Relaxed surfaces of Sc6Hf2Zr (Amm2)

Miller indices refer to the conventional cell with roughly a = 5.0 Å, b = 9.7 Å, c = 16.9 Å. A slab's termination, or an adsorbate's site, needn't be the most stable one. Unless it was free, the lattice is the bulk crystal's, which may come from another functional.

A (001) slab (8 Hf, 24 Sc and 4 Zr atoms), relaxed in PBEsol with the first 12 atoms held:
36
Lattice="5.0524 0 0 0 9.6536 0 0 0 29.9691" pbc="T T F"
Sc 2.526 0 13.069
Sc 2.526 3.233 13.066
Sc 2.526 6.421 13.066
Sc 0 1.669 14.043
Hf 0 4.827 14.006
Sc 0 7.984 14.043
Sc 2.526 4.827 15.927
Sc 2.526 1.598 15.975
Sc 2.526 8.056 15.975
Sc 0 0 16.933
Sc 0 3.239 16.892
Sc 0 6.415 16.892
Sc 2.526 0 7.636
Sc 2.526 3.221 7.587
Sc 2.526 6.433 7.587
Sc 0 1.62 8.611
Sc 0 4.827 8.616
Sc 0 8.034 8.611
Hf 2.526 1.645 10.287
Hf 2.526 4.827 10.262
Hf 2.526 8.009 10.287
Sc 0 0 11.224
Zr 0 3.244 11.272
Zr 0 6.409 11.272
Hf 2.526 0 18.706
Hf 2.526 3.208 18.753
Hf 2.526 6.446 18.753
Zr 0 1.59 19.7
Sc 0 4.827 19.706
Zr 0 8.064 19.7
Sc 2.526 1.59 21.385
Sc 2.526 4.827 21.414
Sc 2.526 8.063 21.385
Hf 0 0 22.277
Sc 0 3.079 22.447
Sc 0 6.575 22.447

A (100) slab (12 Hf, 36 Sc and 6 Zr atoms), relaxed in PBEsol with the first 18 atoms held:
54
Lattice="9.6536 0 0 4.8268 8.4265 0 0 0 27.6311" pbc="T T F"
Sc 3.239 1.843 12.552
Sc 6.415 1.843 12.552
Sc 9.654 1.884 12.552
Sc 4.827 4.582 12.552
Zr 8.076 4.618 12.552
Zr 11.231 4.618 12.552
Sc 6.496 7.42 12.552
Hf 9.654 7.384 12.552
Sc 12.811 7.42 12.552
Sc 1.598 0.926 15.079
Sc 4.827 0.878 15.079
Sc 8.056 0.926 15.079
Hf 3.191 3.725 15.079
Hf 6.462 3.725 15.079
Hf 9.654 3.703 15.079
Sc 4.827 6.447 15.079
Sc 8.06 6.444 15.079
Sc 11.247 6.444 15.079
Sc 3.238 1.822 7.534
Sc 6.416 1.822 7.534
Sc 9.654 1.909 7.55
Sc 4.827 4.588 7.525
Sc 6.548 7.389 7.505
Sc 12.759 7.389 7.505
Zr 8.104 4.667 7.627
Zr 11.204 4.667 7.627
Hf 9.654 7.324 7.673
Hf 3.205 3.711 9.938
Hf 6.449 3.711 9.938
Sc 1.605 0.906 9.969
Sc 4.827 0.862 9.998
Sc 8.049 0.906 9.969
Hf 9.654 3.693 9.977
Sc 4.827 6.437 9.965
Sc 8.045 6.459 10.031
Sc 11.262 6.459 10.031
Sc 3.232 1.843 17.62
Sc 6.421 1.843 17.62
Sc 9.654 1.868 17.626
Sc 4.827 4.603 17.608
Zr 8.055 4.634 17.654
Zr 11.253 4.634 17.654
Sc 6.492 7.426 17.699
Hf 9.654 7.389 17.723
Sc 12.815 7.426 17.699
Sc 4.827 0.955 20.048
Hf 3.219 3.701 19.962
Hf 6.435 3.701 19.962
Hf 9.654 3.689 19.99
Sc 1.6 1.018 20.13
Sc 8.054 1.018 20.13
Sc 8.06 6.381 20.14
Sc 11.248 6.381 20.14
Sc 4.827 6.343 20.186

A (011) slab (8 Hf, 24 Sc and 4 Zr atoms), relaxed in PBEsol with the first 12 atoms held:
36
Lattice="5.0524 0 0 0 9.711 0 0 0 29.9499" pbc="T T F"
Zr 0 1.575 13.113
Hf 0 8.102 13.119
Sc 0 4.809 13.175
Sc 2.526 9.71 14.034
Hf 2.526 3.152 14.069
Sc 2.526 6.436 14.073
Sc 0 3.222 15.914
Sc 0 6.387 15.931
Sc 0 9.64 15.877
Sc 2.526 1.604 16.841
Hf 2.526 4.778 16.908
Sc 2.526 7.999 16.899
Sc 0 1.504 7.567
Sc 0 4.832 7.596
Sc 0 8.164 7.608
Sc 2.526 3.185 8.599
Sc 2.526 6.464 8.579
Hf 2.526 9.698 8.705
Zr 0 0.004 10.307
Sc 0 3.149 10.3
Sc 0 6.485 10.322
Hf 2.526 1.566 11.306
Sc 2.526 4.779 11.273
Sc 2.526 8.103 11.283
Zr 0 4.802 18.733
Sc 0 1.598 18.795
Sc 0 7.987 18.759
Sc 2.526 3.225 19.718
Hf 2.526 6.373 19.702
Sc 2.526 9.604 19.732
Hf 0 3.208 21.379
Zr 0 6.393 21.371
Sc 0 9.626 21.486
Hf 2.526 7.912 22.308
Sc 2.526 1.571 22.413
Sc 2.526 4.888 22.46

A (133) slab (20 Hf, 60 Sc and 10 Zr atoms), relaxed in PBEsol with the first 18 atoms held:
90
Lattice="9.711 0 0 4.7983 17.318 0 0 0 25.2575" pbc="T T F"
Sc 3.275 4.766 12.422
Hf 6.559 4.768 12.418
Sc 9.712 4.785 12.388
Sc 4.922 10.532 12.434
Hf 8.126 10.535 12.429
Sc 11.297 10.545 12.411
Sc 12.906 16.324 12.4
Sc 6.51 16.295 12.451
Hf 9.731 16.291 12.459
Sc 3.324 1.657 12.826
Sc 6.489 1.665 12.811
Sc 9.782 1.683 12.778
Zr 8.136 7.442 12.803
Hf 11.32 7.439 12.808
Sc 4.902 7.412 12.857
Sc 6.548 13.184 12.859
Zr 9.704 13.188 12.85
Sc 12.921 13.178 12.87
Sc 1.611 1.609 7.538
Sc 4.838 13.305 7.51
Sc 4.984 1.701 7.612
Sc 3.202 7.454 7.576
Sc 6.561 7.459 7.607
Sc 8.133 13.281 7.61
Hf 8.13 1.637 7.749
Hf 9.717 7.394 7.783
Hf 11.328 13.274 7.751
Sc 6.647 4.302 7.995
Sc 4.868 10.113 8.026
Sc 8.188 10.096 8.017
Sc 11.273 10.087 8.003
Sc 9.765 15.874 7.987
Zr 9.698 4.225 8.12
Sc 3.171 4.291 8.057
Hf 6.393 15.826 8.134
Zr 12.959 15.808 8.081
Sc 3.287 0.325 9.927
Sc 4.922 6.083 9.909
Sc 12.906 11.92 9.921
Hf 6.565 0.354 9.965
Sc 9.726 0.355 9.964
Hf 8.146 6.129 9.979
Sc 11.32 6.121 9.973
Sc 6.521 11.87 9.958
Hf 9.762 11.917 9.983
Hf 1.619 2.99 10.329
Sc 4.902 2.986 10.389
Zr 8.106 3.021 10.382
Sc 3.22 8.756 10.387
Sc 6.542 8.755 10.383
Zr 9.708 8.785 10.392
Sc 4.863 14.547 10.364
Sc 8.134 14.553 10.379
Sc 11.285 14.579 10.422
Sc 3.245 9.176 14.848
Sc 11.31 14.946 14.839
Sc 1.687 3.406 14.902
Hf 4.943 3.397 14.878
Sc 8.107 3.419 14.889
Hf 6.574 9.188 14.876
Sc 9.721 9.2 14.853
Sc 4.909 14.961 14.889
Hf 8.157 14.964 14.866
Sc 1.739 0.275 15.327
Zr 4.919 0.276 15.282
Sc 3.319 6.042 15.276
Sc 6.489 6.063 15.252
Sc 9.767 6.116 15.29
Sc 4.886 11.822 15.333
Hf 11.334 11.848 15.313
Zr 8.129 11.862 15.268
Sc 8.116 0.293 15.382
Hf 3.373 2.177 17.144
Hf 4.93 7.912 17.078
Hf 6.593 13.722 17.089
Sc 8.032 7.866 17.229
Sc 9.675 13.678 17.24
Sc 12.968 13.655 17.212
Sc 6.41 2.109 17.299
Sc 9.852 2.076 17.254
Sc 11.457 7.833 17.254
Hf 11.28 16.261 17.515
Zr 4.902 4.759 17.555
Sc 3.28 10.465 17.628
Sc 9.765 10.513 17.592
Sc 6.507 10.56 17.629
Zr 8.163 16.332 17.551
Sc 1.725 4.674 17.714
Sc 8.121 4.707 17.685
Sc 4.878 16.223 17.733

A (106) slab (20 Hf, 60 Sc and 10 Zr atoms), relaxed in PBEsol with the first 18 atoms held:
90
Lattice="9.6536 0 0 4.8268 17.3422 0 0 0 25.3131" pbc="T T F"
Zr 3.249 6.338 12.447
Zr 6.405 6.338 12.447
Sc 9.654 6.321 12.416
Hf 4.827 12.098 12.41
Sc 7.984 12.116 12.442
Sc 11.323 12.116 12.442
Sc 1.588 0.574 12.477
Sc 4.827 0.594 12.513
Sc 8.066 0.574 12.477
Sc 3.233 9.434 12.816
Sc 6.421 9.434 12.816
Sc 9.654 9.435 12.818
Hf 1.635 3.696 12.895
Hf 4.827 3.686 12.875
Hf 8.018 3.696 12.895
Sc 4.827 15.239 12.861
Sc 8.056 15.263 12.903
Sc 11.251 15.263 12.903
Sc 9.654 15.079 7.535
Sc 3.171 3.639 7.58
Sc 6.483 3.639 7.58
Sc 4.827 9.501 7.662
Sc 8.028 9.477 7.663
Sc 11.279 9.477 7.663
Zr 6.395 15.116 7.687
Zr 12.912 15.116 7.687
Hf 9.654 3.599 7.757
Sc 1.548 1.012 7.976
Sc 4.827 0.961 7.985
Sc 8.105 1.012 7.976
Sc 3.221 6.801 8.087
Sc 6.432 6.801 8.087
Sc 9.654 6.762 8.087
Hf 4.827 12.616 8.172
Hf 7.947 12.604 8.156
Hf 11.361 12.604 8.156
Sc 9.654 10.741 9.948
Hf 4.827 16.479 9.931
Sc 7.989 16.535 9.924
Sc 11.319 16.535 9.924
Sc 1.582 4.955 10.002
Sc 4.827 5.009 10.018
Sc 8.072 4.955 10.002
Zr 3.218 10.758 10.004
Zr 6.435 10.758 10.004
Sc 3.234 2.334 10.395
Sc 6.419 2.334 10.395
Sc 9.654 2.282 10.434
Hf 4.827 8.11 10.396
Hf 8.014 8.102 10.417
Hf 11.293 8.102 10.417
Sc 9.654 13.873 10.38
Sc 6.429 13.886 10.455
Sc 12.879 13.886 10.455
Zr 3.212 1.91 14.908
Zr 6.442 1.91 14.908
Sc 9.654 1.905 14.877
Hf 4.827 7.701 14.933
Sc 7.999 7.714 14.936
Sc 11.308 7.714 14.936
Sc 6.4 13.51 14.89
Sc 9.654 13.484 14.897
Sc 12.907 13.51 14.89
Sc 3.225 5.043 15.274
Sc 6.428 5.043 15.274
Sc 9.654 5.005 15.342
Sc 4.827 10.86 15.315
Hf 9.654 16.602 15.341
Sc 8.042 10.878 15.381
Sc 11.265 10.878 15.381
Hf 6.442 16.612 15.369
Hf 12.865 16.612 15.369
Hf 4.827 3.165 17.075
Zr 8.117 14.711 17.202
Zr 11.19 14.711 17.202
Sc 1.729 3.271 17.283
Sc 7.924 3.271 17.283
Sc 3.252 9.078 17.298
Sc 6.402 9.078 17.298
Sc 9.654 9.111 17.324
Sc 4.827 14.778 17.311
Sc 9.654 0.611 17.618
Hf 6.427 12.235 17.622
Hf 12.88 12.235 17.622
Sc 3.231 0.54 17.655
Sc 6.422 0.54 17.655
Sc 4.827 6.292 17.659
Sc 8.049 6.432 17.708
Sc 11.258 6.432 17.708
Hf 9.654 12.233 17.692

A (122) slab (16 Hf, 48 Sc and 8 Zr atoms), relaxed in PBEsol with the first 24 atoms held:
72
Lattice="9.711 0 0 4.7983 13.1255 0 0 0 26.9942" pbc="T T F"
Sc 4.869 3.677 11.736
Sc 8.122 3.642 11.778
Sc 1.577 3.653 11.765
Sc 4.8 6.798 11.93
Sc 8.074 6.773 11.959
Hf 11.357 6.775 11.956
Hf 6.407 9.327 12.837
Zr 12.934 9.331 12.832
Sc 9.701 9.291 12.88
Sc 9.721 12.436 13.045
Hf 12.924 12.439 13.041
Sc 6.384 12.452 13.025
Zr 9.704 1.842 13.949
Sc 3.21 1.828 13.966
Sc 6.548 1.836 13.957
Sc 3.195 5.006 14.09
Sc 6.51 4.969 14.135
Hf 9.731 4.964 14.142
Sc 8.122 7.532 15.002
Sc 11.288 7.543 14.989
Sc 4.869 7.567 14.96
Sc 4.8 10.687 15.154
Sc 8.074 10.663 15.184
Hf 11.357 10.665 15.181
Sc 11.424 6.975 7.6
Zr 4.833 6.937 7.731
Sc 7.955 6.898 7.65
Sc 8.005 10.192 7.681
Sc 11.366 10.199 7.694
Hf 4.805 10.103 7.884
Sc 4.812 3.09 8.617
Sc 6.361 12.796 8.58
Sc 9.67 12.829 8.565
Sc 12.984 12.805 8.586
Sc 8.109 3.013 8.736
Hf 1.584 2.959 8.841
Zr 3.228 5.409 9.717
Hf 6.378 5.439 9.748
Sc 9.732 5.433 9.722
Sc 9.721 8.502 9.706
Hf 3.236 8.476 9.787
Sc 6.42 8.509 9.794
Zr 4.79 11.095 10.691
Sc 8.024 11.071 10.678
Sc 11.346 11.075 10.677
Sc 6.51 1.108 10.805
Hf 9.751 1.142 10.828
Sc 3.187 1.168 10.757
Zr 8.125 0.053 16.135
Hf 1.623 0.036 16.17
Sc 4.885 0.018 16.19
Sc 1.592 3.188 16.259
Sc 4.901 3.206 16.305
Hf 8.162 3.201 16.279
Sc 6.526 5.751 17.218
Zr 9.714 5.812 17.191
Sc 6.508 8.847 17.196
Hf 9.735 8.878 17.222
Sc 12.87 8.868 17.249
Sc 3.202 5.755 17.276
Hf 6.588 1.601 18.241
Sc 4.852 11.344 18.188
Sc 11.309 11.394 18.223
Sc 8.071 11.236 18.264
Sc 3.261 1.484 18.375
Sc 9.668 1.508 18.388
Hf 1.559 4.084 19.119
Zr 8.168 4.168 19.147
Hf 8.112 7.399 19.19
Sc 4.868 4.035 19.318
Sc 4.967 7.334 19.35
Sc 11.205 7.281 19.403

A (104) slab (16 Hf, 48 Sc and 8 Zr atoms), relaxed in PBEsol with the first 24 atoms held:
72
Lattice="9.6536 0 0 4.8268 13.1573 0 0 0 27.0279" pbc="T T F"
Sc 3.229 4.05 11.839
Sc 6.424 4.05 11.839
Sc 9.654 4.019 11.802
Hf 9.654 0.849 11.945
Sc 3.158 0.872 11.973
Sc 6.496 0.872 11.973
Sc 6.421 11.464 12.841
Sc 9.654 11.466 12.843
Sc 12.887 11.464 12.841
Sc 9.654 8.331 13.029
Zr 3.249 8.354 13.056
Zr 6.405 8.354 13.056
Hf 4.827 5.828 13.972
Hf 8.018 5.842 13.988
Hf 11.289 5.842 13.988
Sc 1.588 2.697 14.161
Sc 4.827 2.723 14.192
Sc 8.066 2.697 14.161
Sc 9.654 0.138 15.038
Sc 3.229 0.169 15.075
Sc 6.424 0.169 15.075
Hf 4.827 10.126 15.181
Sc 7.984 10.149 15.209
Sc 11.323 10.149 15.209
Hf 9.654 0.664 7.743
Hf 3.225 0.665 7.794
Hf 6.429 0.665 7.794
Sc 8.034 10.646 7.771
Sc 11.273 10.646 7.771
Sc 4.827 10.657 7.763
Sc 3.224 7.993 8.65
Sc 6.429 7.993 8.65
Sc 3.18 4.638 8.695
Sc 6.474 4.638 8.695
Sc 9.654 7.958 8.652
Hf 9.654 4.67 8.834
Sc 1.575 2.234 9.748
Sc 8.078 2.234 9.748
Sc 4.827 2.179 9.776
Sc 9.654 12.246 9.794
Zr 6.43 12.322 9.775
Zr 12.878 12.322 9.775
Hf 4.827 9.687 10.701
Hf 8.017 9.673 10.723
Hf 11.291 9.673 10.723
Sc 8.074 6.51 10.842
Sc 11.233 6.51 10.842
Sc 4.827 6.568 10.874
Sc 3.228 7.619 16.128
Sc 6.426 7.619 16.128
Sc 9.654 7.617 16.194
Zr 3.214 4.491 16.303
Zr 6.44 4.491 16.303
Sc 9.654 4.49 16.278
Hf 4.827 1.888 17.218
Sc 9.654 11.967 17.205
Hf 1.613 1.866 17.298
Hf 8.04 1.866 17.298
Sc 6.408 11.977 17.274
Sc 12.899 11.977 17.274
Hf 4.827 6.068 18.226
Sc 4.827 9.36 18.226
Sc 8.045 9.581 18.304
Sc 11.262 9.581 18.304
Sc 7.918 6.246 18.421
Sc 11.39 6.246 18.421
Zr 3.298 0.332 19.249
Zr 6.355 0.332 19.249
Sc 9.654 3.63 19.227
Sc 3.225 3.512 19.264
Sc 6.429 3.512 19.264
Sc 9.654 0.433 19.42

A (102) slab (12 Hf, 36 Sc and 6 Zr atoms), relaxed in PBEsol with the first 18 atoms held:
54
Lattice="9.6536 0 0 4.8268 9.8251 0 0 0 26.792" pbc="T T F"
Sc 9.654 8.558 11.833
Zr 6.405 8.589 11.852
Zr 12.903 8.589 11.852
Sc 3.229 4.124 12.12
Sc 6.424 4.124 12.12
Sc 9.654 4.083 12.095
Hf 9.654 1.136 13.274
Sc 3.158 1.168 13.293
Sc 6.496 1.168 13.293
Hf 4.827 6.506 13.548
Hf 8.018 6.525 13.559
Hf 11.289 6.525 13.559
Sc 4.827 3.647 14.779
Sc 8.066 3.611 14.758
Sc 11.242 3.611 14.758
Sc 6.421 8.856 14.957
Sc 9.654 8.859 14.959
Sc 12.887 8.856 14.957
Sc 4.827 1.047 7.537
Zr 1.533 1.219 7.694
Zr 8.12 1.219 7.694
Sc 9.654 6.957 7.836
Sc 6.433 7.117 7.754
Sc 12.874 7.117 7.754
Sc 3.128 3.761 8.825
Sc 6.526 3.761 8.825
Hf 9.654 3.666 8.957
Hf 4.827 9.145 9.321
Hf 8 9.131 9.319
Hf 11.308 9.131 9.319
Sc 4.827 6.249 10.311
Sc 8.051 6.216 10.321
Sc 11.256 6.216 10.321
Sc 4.827 1.702 10.571
Sc 1.607 1.726 10.656
Sc 8.046 1.726 10.656
Zr 3.229 5.936 16.229
Zr 6.424 5.936 16.229
Sc 9.654 5.937 16.177
Sc 3.226 1.541 16.511
Sc 6.427 1.541 16.511
Sc 9.654 1.472 16.475
Hf 4.827 8.384 17.568
Sc 7.99 8.408 17.59
Sc 11.318 8.408 17.59
Hf 8.05 3.926 17.849
Hf 11.257 3.926 17.849
Hf 4.827 3.937 17.851
Sc 1.568 0.88 19.025
Sc 8.086 0.88 19.025
Sc 4.827 0.994 19.039
Sc 9.654 6.19 19.168
Sc 3.24 6.29 19.203
Sc 6.413 6.29 19.203
